Relaxed point defects in ThHfZr2C4 (R3m)

Each is one defect in a periodic cell, named by the atoms that it adds and removes. Nearby atoms may have rearranged, and its site needn't be the most stable one. Unless it was free, the lattice is the bulk crystal's, which may come from another functional.

One C vacancy (C35Hf9Th9Zr18, net moment 1 μB), relaxed in r2SCAN:
71
Lattice="10.2377 0 0 -5.1189 -8.8661 0 13.6503 7.881 -11.347" pbc="T T T"
Th 11.945 -0.994 -11.319
Th 10.23 1.975 -11.319
Th 13.657 1.974 -11.321
Th 17.063 1.974 -11.341
Th 15.36 4.924 -11.341
Th 18.768 4.925 -11.34
C 10.204 -1.978 -9.675
C 13.685 -1.977 -9.675
C 8.508 0.96 -9.675
C 11.944 0.985 -9.688
C 15.378 0.96 -9.677
C 17.065 3.942 -9.672
C 10.249 3.974 -9.675
C 13.639 3.972 -9.677
Zr 5.016 -3.015 -8.258
Zr 8.634 -3.014 -8.256
Zr 11.945 -2.958 -8.313
Zr 10.222 -0.009 -8.322
Zr 13.665 -0.009 -8.319
Zr 6.825 0.118 -8.256
Zr 8.529 2.958 -8.313
Zr 11.944 2.973 -8.319
Zr 15.357 2.956 -8.308
C 3.425 -3.934 -6.997
C 6.824 -3.928 -7.008
C 10.224 -3.936 -6.999
C 5.129 -0.992 -7.008
C 8.518 -0.993 -7.017
C 11.946 -0.984 -6.98
C 6.823 1.956 -6.999
C 10.24 1.972 -6.98
C 13.651 1.971 -6.979
Zr 6.821 -1.973 -5.668
Zr 1.709 -4.924 -5.614
Zr 5.118 -4.939 -5.621
Zr 8.53 -4.943 -5.612
Zr 3.4 -1.964 -5.621
Zr 10.255 -1.964 -5.622
Zr 5.103 0.992 -5.612
Zr 8.546 0.997 -5.622
Zr 11.944 0.985 -5.64
C 5.118 -2.956 -4.279
C 8.533 -2.958 -4.284
C 11.942 -2.956 -4.292
C 6.824 0.003 -4.284
C 10.233 -0.003 -4.292
C 13.655 0.008 -4.262
C 8.53 2.954 -4.292
C 11.954 2.955 -4.262
C 15.349 2.951 -4.269
Hf 3.417 -3.938 -2.979
Hf 6.814 -3.937 -2.99
Hf 10.245 -3.938 -2.983
Hf 5.116 -0.996 -2.99
Hf 8.529 -0.987 -3.025
Hf 11.949 -0.99 -2.979
Hf 6.831 1.975 -2.983
Hf 10.236 1.977 -2.979
Hf 13.644 1.967 -2.96
C 1.707 -4.925 -1.672
C 5.113 -4.927 -1.669
C 3.409 -1.975 -1.669
C 6.828 -1.969 -1.675
C 10.236 -1.968 -1.676
C 8.532 0.983 -1.676
C 8.533 -4.876 -1.612
C 5.163 0.962 -1.612
C 11.901 0.96 -1.622
Th 8.531 -2.945 -0.09
Th 6.834 -0.006 -0.09
Th 10.228 -0.005 -0.091
